Relaxed surfaces of CaAl2O4 (Pnma)

Miller indices refer to the conventional cell with roughly a = 8.9 Å, b = 2.9 Å, c = 10.3 Å. A slab's termination, or an adsorbate's site, needn't be the most stable one. Unless it was free, the lattice is the bulk crystal's, which may come from another functional.

A (111) slab (32 Al, 16 Ca and 64 O atoms), relaxed in r2SCAN:
112
Lattice="9.357 0 0 0.8785 10.6683 0 0 0 25.5291" pbc="T T F"
O 6.952 10.03 6.628
Ca 7.155 2.859 7.012
O 5.051 7.722 6.992
Ca 1.899 3.728 7.397
Al 5.503 9.376 7.369
Ca 1.855 9.769 7.406
O 9.094 3.576 7.484
O 3.668 5.077 7.458
O 4.082 10.386 7.518
O 2.14 7.569 7.602
Al 3.73 6.816 7.771
O 8.723 6.237 7.994
Al 7.852 10.183 8.106
O 6.169 4.321 8.204
O 7.603 1.153 8.286
Ca 6.603 6.554 8.29
O 3.512 2.521 8.574
Al 0.864 6.873 8.599
O 9.289 9.3 8.618
O 1.207 0.956 8.72
Al 4.519 4.056 8.69
Al 2.996 0.82 8.897
Al 8.98 4.626 8.966
O 6.432 9.437 9.031
O 1.367 5.19 9.233
Al 8.997 1.483 9.361
O 4.329 6.971 9.412
O 9.142 3.088 10.057
O 0.877 7.632 10.204
O 4.314 10.449 10.324
O 4.16 4.523 10.361
O 8.433 5.474 10.531
Al 9.306 9.208 10.487
O 8.493 0.418 10.698
Ca 2.211 3.343 10.785
Al 5.941 9.358 10.809
Al 4.205 6.238 11.023
Ca 2.895 8.762 11.008
O 6.649 3.473 11.199
O 7.737 8.818 11.247
Al 0.802 6.164 11.343
O 4.308 2.074 11.4
Al 8.355 3.847 11.6
O 5.086 7.952 11.564
Ca 6.546 1.319 11.679
O 1.623 1.243 11.83
O 2.618 6.505 11.808
Al 5.008 3.689 11.862
Ca 7.073 6.548 11.91
Al 3.385 0.695 12.092
O 0.905 9.34 12.117
O 0.706 4.517 12.197
Al 9.364 0.524 12.41
O 5.099 5.467 12.445
O 5.83 10.333 12.372
O 8.566 2.294 12.75
O 9.27 6.978 12.779
O 3.379 3.805 13.084
Al 8.472 8.748 13.119
O 3.527 9.608 13.157
O 7.773 4.755 13.332
Al 5.094 8.577 13.437
O 8.452 10.6 13.412
Ca 1.406 2.724 13.619
O 5.86 2.767 13.721
Al 3.471 5.583 13.667
O 6.855 8.03 13.699
Al 9.48 5.426 13.929
Ca 1.933 7.953 13.85
O 3.393 1.32 13.965
O 4.171 7.198 14.129
Al 7.677 3.108 14.186
O 0.742 0.454 14.282
O 1.83 5.799 14.33
Ca 5.583 0.51 14.521
Al 4.274 3.034 14.506
Ca 6.267 5.929 14.744
Al 3.416 10.583 14.72
O 9.343 8.854 14.831
Al 8.529 0.064 15.042
O 9.402 3.798 14.998
O 4.318 4.749 15.168
O 5.043 9.491 15.205
O 7.602 1.64 15.325
O 8.693 6.184 15.472
O 4.149 2.301 16.117
Al 8.839 7.789 16.168
O 7.111 4.082 16.296
O 2.925 10.503 16.498
Al 8.856 4.646 16.563
Al 5.482 8.452 16.632
Al 3.96 5.216 16.84
O 7.271 8.316 16.81
Al 7.615 2.4 16.93
O 9.425 10.64 16.911
O 4.966 6.752 16.955
Ca 1.875 2.718 17.239
O 0.876 8.119 17.244
O 2.309 4.951 17.325
Al 1.505 9.757 17.424
O 9.113 3.035 17.535
Al 4.749 2.456 17.758
O 6.338 1.703 17.927
O 8.742 5.696 18.045
O 5.275 9.555 18.011
O 4.811 4.195 18.072
Ca 6.579 5.544 18.132
Ca 7.502 10.171 18.124
Al 3.854 10.565 18.16
O 3.428 1.55 18.537
Ca 1.323 6.413 18.518
O 2.405 9.911 18.901

A (111) slab (32 Al, 16 Ca and 64 O atoms), relaxed in r2SCAN with the first 44 atoms held:
112
Lattice="9.357 0 0 0.8785 10.6683 0 0 0 25.391" pbc="T T F"
O 9.36 1.295 10.815
Al 6.906 10.111 10.774
O 7.5 4.187 10.961
Al 5.253 7.007 10.96
Ca 3.151 4.134 11.057
Ca 3.724 9.457 11.099
O 8.732 9.455 11.208
O 5.116 2.691 11.329
Al 1.789 6.825 11.316
O 5.998 8.676 11.649
Al 9.325 4.541 11.663
O 2.382 1.911 11.771
Ca 7.39 1.909 11.88
Ca 7.963 7.232 11.922
Al 5.86 4.36 12.019
O 3.614 7.18 12.017
Al 4.208 1.256 12.205
O 1.754 10.072 12.163
O 1.628 5.233 12.399
O 5.867 0.29 12.502
O 5.993 6.172 12.543
Al 0.743 1.237 12.604
O 9.355 3.029 12.831
O 0.88 7.639 12.787
Al 9.493 9.431 13.013
O 4.242 4.497 13.074
O 4.368 10.378 13.115
O 8.608 5.435 13.218
Al 6.028 9.413 13.412
O 8.481 0.596 13.454
O 6.622 3.488 13.6
Al 4.375 6.308 13.598
Ca 2.273 3.436 13.696
Ca 2.845 8.759 13.737
O 7.853 8.757 13.846
O 4.237 1.992 13.968
Al 0.91 6.127 13.954
Al 8.447 3.843 14.301
O 5.12 7.978 14.288
O 1.504 1.213 14.409
Ca 6.512 1.211 14.518
Ca 7.084 6.534 14.56
Al 4.982 3.662 14.657
O 2.735 6.482 14.656
O 1.705 5.291 7.485
O 2.637 9.174 7.561
O 5.428 0.999 7.728
O 1.364 6.753 7.687
O 5.738 6.013 7.781
O 0.793 1.655 8.023
Al 1.633 10.568 7.998
Ca 4.052 4.573 8.097
O 9.309 10.065 8.237
Ca 4.508 10.507 8.187
Al 7.607 10.634 8.225
O 6.79 9.048 8.315
O 8.43 5.085 8.53
Al 5.884 7.545 8.503
Al 2.613 7.7 8.734
Ca 8.328 2.797 8.809
O 6.07 3.423 8.753
Ca 8.838 7.679 8.802
Al 0.814 5.218 9.097
O 3.344 2.51 9.178
Al 6.724 5.059 9.3
O 4.377 7.984 9.345
Al 5.147 2.018 9.454
O 1.68 0.027 9.605
O 6.772 0.82 9.82
Al 1.637 1.922 9.8
O 2.518 6.015 9.753
O 6.842 6.945 9.9
O 0.926 3.685 10.087
O 1.615 8.374 10.102
O 4.415 0.297 10.376
O 5.104 5.235 10.42
Al 0.975 10.126 10.534
O 9.516 6.167 10.595
Al 3.318 0.53 14.668
O 0.897 9.367 14.819
O 0.736 4.468 14.998
Al 9.269 0.525 15.196
O 5.124 5.43 15.195
O 5.825 10.371 15.195
O 8.55 2.331 15.482
O 9.327 6.924 15.521
O 3.418 3.695 15.732
O 3.497 9.844 15.708
O 7.691 4.786 15.835
Al 8.622 8.725 15.834
Al 5.081 8.684 16.108
O 8.55 10.65 16.115
Al 3.505 5.589 16.31
O 5.918 2.69 16.381
O 6.879 8.164 16.438
Al 9.514 5.344 16.493
Ca 1.938 7.874 16.708
Al 7.678 3.234 16.778
O 4.175 7.25 16.829
Ca 1.375 2.885 16.859
O 0.866 0.516 17.146
O 1.831 5.615 17.094
Al 4.356 3.117 17.163
Al 2.621 0.045 17.298
O 3.418 1.645 17.43
Ca 5.723 0.097 17.452
Ca 6.022 6.235 17.529
O 9.485 8.832 17.513
O 8.995 4.011 17.704
O 4.484 4.683 17.835
O 4.772 9.652 17.817
Al 9.474 10.583 17.825

A (101) slab (16 Al, 8 Ca and 32 O atoms), relaxed in r2SCAN:
56
Lattice="2.867 0 0 0 13.6271 0 0 0 29.1746" pbc="T T F"
O 2.15 11.858 7.73
O 2.15 8.362 7.945
Ca 0.717 10.044 8.207
Al 0.717 12.947 8.287
O 2.15 0.559 8.616
Al 2.15 7.349 9.258
O 2.15 5.527 9.469
Al 0.717 4.399 9.999
O 0.717 12.484 10.083
Ca 0.717 1.223 10.271
O 2.15 3.185 10.271
O 2.15 10.074 10.34
O 0.717 7.655 10.393
Al 2.15 11.924 11.074
Al 0.717 9.459 11.402
O 0.717 4.718 11.796
Ca 2.15 6.521 11.94
O 0.717 11.162 12.185
O 2.15 13.594 12.187
Al 2.15 3.522 12.407
O 2.15 8.857 12.568
O 0.717 2.374 12.698
Al 0.717 0.454 13.346
O 0.717 6.925 13.61
Ca 2.15 10.948 13.94
O 2.15 4.438 14.161
Al 2.15 8.071 14.286
O 2.15 1.022 14.564
O 0.717 12.605 14.611
Al 0.717 5.556 14.889
O 0.717 9.189 15.014
Ca 0.717 2.679 15.235
O 2.15 6.702 15.565
Al 2.15 13.173 15.828
O 2.15 11.253 16.477
O 0.717 4.77 16.607
Al 0.717 10.105 16.768
O 0.717 0.033 16.988
O 2.15 2.465 16.989
Ca 0.717 7.107 17.234
O 2.15 8.909 17.379
Al 2.15 4.168 17.773
Al 0.717 1.703 18.1
O 0.717 3.553 18.834
O 2.15 5.972 18.781
O 0.717 10.442 18.904
Ca 2.15 12.404 18.903
O 2.15 1.143 19.091
Al 2.15 9.228 19.175
O 0.717 8.1 19.705
Al 0.717 6.278 19.916
O 0.717 13.068 20.558
Al 2.15 0.68 20.887
Ca 2.15 3.583 20.967
O 0.717 5.265 21.229
O 0.717 1.769 21.444

A (001) slab (8 Al, 4 Ca and 16 O atoms), relaxed in r2SCAN with the first 12 atoms held:
28
Lattice="2.867 0 0 0 8.9069 0 0 0 24.6221" pbc="T T F"
O 2.15 5.143 10.474
Al 2.15 0.725 10.792
Al 0.717 3.904 10.876
O 2.15 2.643 11.315
Ca 0.717 6.75 11.341
O 0.717 0.233 11.955
O 0.717 4.686 12.667
Ca 0.717 2.297 13.281
O 2.15 7.096 13.307
Al 0.717 8.357 13.746
Al 2.15 5.179 13.83
O 2.15 0.689 14.148
O 2.15 8.828 7.611
Ca 2.15 2.051 8.167
O 0.717 6.323 8.267
Al 0.717 8.197 8.546
O 0.717 3.879 8.655
Al 2.15 5.276 8.657
O 0.717 1.138 9.594
O 2.15 7.921 9.983
O 2.15 3.468 14.639
O 0.717 5.591 15.028
Al 2.15 0.823 15.966
O 0.717 8.333 15.967
Al 0.717 3.743 16.076
O 0.717 1.87 16.355
Ca 2.15 6.505 16.455
O 2.15 4.375 17.011

A (110) slab (32 Al, 16 Ca and 64 O atoms), relaxed in r2SCAN:
112
Lattice="9.357 0 0 0 10.3134 0 0 0 26.5602" pbc="T T F"
O 3.884 4.635 7.605
O 8.749 5.224 7.576
O 4.914 7.779 7.713
Ca 2.543 2.896 8.005
Al 3.92 6.349 7.966
Ca 6.853 6.557 8.115
Al 0.628 6.262 8.289
O 2.292 6.85 8.371
O 9.12 7.817 8.461
O 6.557 3.894 8.562
O 8.348 0.572 8.832
O 3.58 10.084 8.754
O 4.286 2.349 9.138
Al 8.225 4.301 9.09
Al 4.887 8.949 9.204
Al 8.284 9.188 9.169
Al 4.863 4.103 9.251
Ca 6.484 1.723 9.41
Ca 1.904 8.921 9.435
O 4.923 5.96 9.482
O 6.686 8.58 9.579
O 1.567 1.579 9.719
O 0.648 5.136 9.673
Al 3.432 1.038 10.173
O 8.472 2.948 10.323
O 7.697 5.515 10.343
Al 9.215 1.143 10.43
O 3.296 4.456 10.402
O 4.071 8.035 10.591
O 5.028 0.162 10.74
Al 3.418 6.271 10.655
O 9.267 9.443 10.673
Ca 1.411 3.472 11.11
Al 0.02 6.105 11.081
O 5.744 3.633 11.203
Ca 6.164 6.802 11.265
O 1.785 6.728 11.435
O 2.617 10.098 11.488
O 7.66 0.73 11.593
O 3.407 2.23 11.816
Al 7.47 4.111 11.778
Al 7.787 9.198 11.901
O 8.475 7.392 12.027
Al 4.26 9.283 12.035
Al 4.106 3.995 12.062
O 9.165 4.878 12.338
O 4.215 5.895 12.251
O 0.658 1.58 12.421
Ca 5.668 1.584 12.418
Ca 1.145 8.697 12.533
O 6.127 8.744 12.637
Al 2.485 1.056 12.902
O 2.428 4.432 13.065
O 6.834 5.377 13.066
O 7.589 2.924 13.215
Al 8.392 1.164 13.296
Al 2.569 6.321 13.264
O 3.372 8.08 13.346
O 4.127 0.22 13.494
O 8.533 9.589 13.495
Al 8.476 6.213 13.659
O 4.834 3.587 13.924
Ca 0.459 3.54 14.027
O 0.946 6.736 14.139
Ca 5.292 6.741 14.142
O 1.796 10.035 14.222
O 6.746 0.739 14.309
O 2.486 2.235 14.533
Al 6.7 4.126 14.525
Al 6.855 9.152 14.498
Al 3.174 4.041 14.66
O 7.554 7.386 14.745
Al 3.491 9.267 14.782
O 3.301 5.886 14.967
O 9.176 1.571 15.125
O 8.344 4.941 15.073
Ca 4.797 1.645 15.295
O 5.217 8.79 15.357
Al 1.584 0.948 15.479
Ca 0.193 8.629 15.45
O 5.933 5.319 15.82
Al 7.542 1.114 15.905
O 1.694 4.286 15.888
O 6.89 2.878 15.969
Al 1.746 6.3 16.13
O 3.263 0.359 16.217
O 2.489 8.105 16.237
O 7.665 9.612 16.158
Al 7.529 6.195 16.387
O 0.037 6.736 16.842
O 0.956 10.293 16.887
O 4.275 3.423 16.981
O 6.037 0.803 17.078
Ca 9.057 3.764 17.125
Ca 4.477 6.879 17.151
Al 6.098 9.26 17.309
Al 6.074 3.792 17.356
Al 2.677 4.031 17.392
O 6.675 7.505 17.422
Al 2.735 9.458 17.47
O 2.613 5.729 17.728
O 7.381 4.927 17.806
O 4.404 9.05 17.998
O 1.841 2.66 18.099
O 8.669 1.693 18.189
Al 0.976 1.105 18.271
Ca 4.108 1.4 18.445
Al 7.041 1.192 18.595
Ca 8.417 8.052 18.555
O 6.047 2.622 18.847
O 2.212 0.068 18.984
O 7.077 9.792 18.956

A (100) slab (32 Al, 16 Ca and 64 O atoms), relaxed in r2SCAN:
112
Lattice="5.734 0 0 0 10.3134 0 0 0 32.974" pbc="T T F"
Ca 5.022 9.722 7.432
Ca 0.812 3.45 7.77
O 5.066 1.504 8.057
O 2.086 1.628 8.098
O 2.098 5.271 8.374
O 5.053 5.034 8.673
O 0.696 9.559 9.033
O 3.62 9.628 9.019
Al 3.538 1.309 9.169
Al 3.561 6.134 9.162
Al 0.733 6.214 9.22
Al 0.754 1.127 9.29
O 5.001 7.35 9.498
O 2.167 7.359 9.625
O 3.568 2.938 10.125
O 0.735 2.968 10.059
Al 2.18 9.153 10.132
Al 5.016 9.17 10.307
O 2.148 0.697 10.504
O 5.051 0.734 10.521
Al 5.001 4.046 10.503
Al 2.162 3.999 10.696
O 0.754 5.316 10.818
O 3.547 5.306 10.792
O 0.691 8.69 11.586
O 3.604 8.713 11.572
Ca 2.153 6.836 11.962
Ca 5.014 6.761 11.969
Ca 0.718 1.541 12.12
Ca 3.595 1.52 12.08
O 2.147 3.52 12.489
O 5.021 3.556 12.45
O 2.151 0.162 13.251
O 5.019 0.162 13.256
Al 0.714 9.218 13.51
Al 3.586 9.224 13.518
O 0.717 5.862 13.557
O 3.582 5.855 13.552
Al 0.707 3.975 13.726
Al 3.593 3.964 13.724
O 5.014 8.05 14.015
O 2.152 8.055 14.011
O 0.714 2.185 14.505
O 3.587 2.184 14.503
Al 2.15 6.259 14.796
Al 5.016 6.264 14.802
Al 2.151 1.018 14.991
Al 5.018 1.018 14.994
O 2.15 4.38 14.952
O 5.017 4.382 14.954
O 0.717 10.069 15.279
O 3.584 10.07 15.281
O 0.716 6.702 16.06
O 3.583 6.7 16.057
Ca 2.149 8.664 16.407
Ca 5.019 8.665 16.409
Ca 0.718 3.507 16.567
Ca 3.582 3.509 16.565
O 2.151 1.545 16.914
O 5.018 1.543 16.917
O 2.15 4.913 17.695
O 5.017 4.914 17.693
Al 0.716 6.174 17.983
Al 3.583 6.174 17.98
O 0.717 9.536 18.022
O 3.584 9.538 18.02
Al 0.717 1.102 18.178
Al 3.585 1.107 18.172
O 2.153 7.342 18.469
O 5.014 7.34 18.471
O 0.715 2.898 18.963
O 3.587 2.893 18.959
Al 2.16 9.132 19.248
Al 5.008 9.121 19.25
O 2.15 0.705 19.417
O 5.019 0.699 19.422
Al 2.153 4.061 19.464
Al 5.015 4.067 19.456
O 0.716 5.318 19.723
O 3.582 5.319 19.718
O 0.72 8.677 20.485
O 3.58 8.713 20.524
Ca 2.149 6.698 20.854
Ca 5.006 6.677 20.894
Ca 3.587 1.604 21.005
Ca 0.714 1.679 21.012
O 2.176 3.533 21.388
O 4.997 3.557 21.402
O 5.054 0.149 22.182
O 2.113 0.159 22.156
Al 0.705 9.156 22.278
O 0.719 5.854 22.47
O 3.55 5.891 22.453
Al 3.599 9.202 22.471
Al 3.585 4.014 22.667
Al 0.687 3.996 22.842
O 5.033 8.095 22.849
O 2.132 8.125 22.915
O 0.7 2.203 23.349
O 3.6 2.193 23.476
Al 2.113 6.284 23.684
Al 5.04 0.977 23.812
Al 2.134 1.057 23.754
Al 5.063 6.466 23.805
O 2.171 4.402 23.941
O 4.981 4.471 23.955
O 3.548 10.191 24.301
O 0.769 0.114 24.6
O 3.535 6.66 24.917
O 0.781 6.784 24.876
Ca 2.055 8.606 25.204
Ca 3.579 4.565 25.542
